Relaxed crystal structures

PdPt3S4 (Cmmm), relaxed in r2SCAN+rVV10:
{"group": "Cmmm", "cell": {"a": 6.941, "b": 6.949, "c": 6.135}, "sites": [["Pd", "2a", 0, 0, 0], ["Pt", "2b", 0.5, 0, 0], ["Pt", "4f", 0.25, 0.25, 0.5], ["S", "8o", 0.2508, 0, 0.2512]]}

In3SCl (R3c), relaxed in r2SCAN+rVV10:
{"group": "R3c", "cell": {"a": 7.291, "c": 19.695}, "sites": [["S", "6a", 0, 0, 0], ["Cl", "6a", 0, 0, 0.3055], ["In", "18b", 0.0297, 0.2681, 0.1448]]}

In5S2Cl (I4/mcm), relaxed in r2SCAN+rVV10:
{"group": "I4/mcm", "cell": {"a": 8.204, "c": 12.157}, "sites": [["In", "4c", 0, 0, 0], ["In", "16l", 0.149, 0.649, 0.1486], ["Cl", "4a", 0, 0, 0.25], ["S", "8h", 0.3411, 0.8411, 0]]}

Rb4PdS (I41/amd), relaxed in r2SCAN+rVV10:
{"group": "I4_1/amd", "origin": 1, "cell": {"a": 7.844, "c": 15.631}, "sites": [["Pd", "4a", 0, 0, 0], ["S", "4b", 0, 0, 0.5], ["Rb", "16f", 0.259, 0.25, 0.125]]}

Cs2PdCl5 (I4/mmm), relaxed in r2SCAN+rVV10:
{"group": "I4/mmm", "cell": {"a": 10.043, "c": 10.144}, "sites": [["Pd", "2a", 0, 0, 0], ["Pd", "2b", 0, 0, 0.5], ["Cl", "4e", 0, 0, 0.2389], ["Cl", "8i", 0.2333, 0, 0], ["Cl", "8j", 0.2669, 0.5, 0], ["Cs", "8f", 0.25, 0.25, 0.25]]}

Na2PdCl5 (P-1), relaxed in r2SCAN+rVV10:
{"group": "P-1", "cell": {"a": 6.73, "b": 6.173, "c": 10.928, "alpha": 68.03, "beta": 63.55, "gamma": 76.22}, "sites": [["Pd", "1a", 0, 0, 0], ["Pd", "1b", 0, 0, 0.5], ["Cl", "2i", 0.3621, 0.8159, 0.9378], ["Cl", "2i", 0.1447, 0.3639, 0.867], ["Cl", "2i", 0.0165, 0.0293, 0.2054], ["Cl", "2i", 0.3445, 0.7856, 0.4506], ["Cl", "2i", 0.1812, 0.3413, 0.3668], ["Na", "2i", 0.5809, 0.2384, 0.8184], ["Na", "2i", 0.7943, 0.6495, 0.3943]]}

MgPdCl5 (P-1), relaxed in r2SCAN+rVV10:
{"group": "P-1", "cell": {"a": 6.104, "b": 6.188, "c": 10.272, "alpha": 64.63, "beta": 64.63, "gamma": 82.41}, "sites": [["Pd", "1a", 0, 0, 0], ["Pd", "1b", 0, 0, 0.5], ["Cl", "2i", 0.342, 0.775, 0.9658], ["Cl", "2i", 0.2603, 0.3425, 0.8289], ["Cl", "2i", 0.008, 0.0259, 0.2288], ["Cl", "2i", 0.3674, 0.818, 0.4641], ["Cl", "2i", 0.2128, 0.3697, 0.3601], ["Mg", "2i", 0.6216, 0.2239, 0.2797]]}

Na2PdCl5 (P-1), relaxed in r2SCAN:
{"group": "P-1", "cell": {"a": 6.794, "b": 6.327, "c": 11.155, "alpha": 67.25, "beta": 63.44, "gamma": 75.22}, "sites": [["Pd", "1a", 0, 0, 0], ["Pd", "1b", 0, 0, 0.5], ["Cl", "2i", 0.3617, 0.8195, 0.9412], ["Cl", "2i", 0.1406, 0.3574, 0.8686], ["Cl", "2i", 0.0121, 0.0254, 0.2032], ["Cl", "2i", 0.3406, 0.7809, 0.4471], ["Cl", "2i", 0.1811, 0.3326, 0.3736], ["Na", "2i", 0.5806, 0.2338, 0.8185], ["Na", "2i", 0.7973, 0.6469, 0.3926]]}
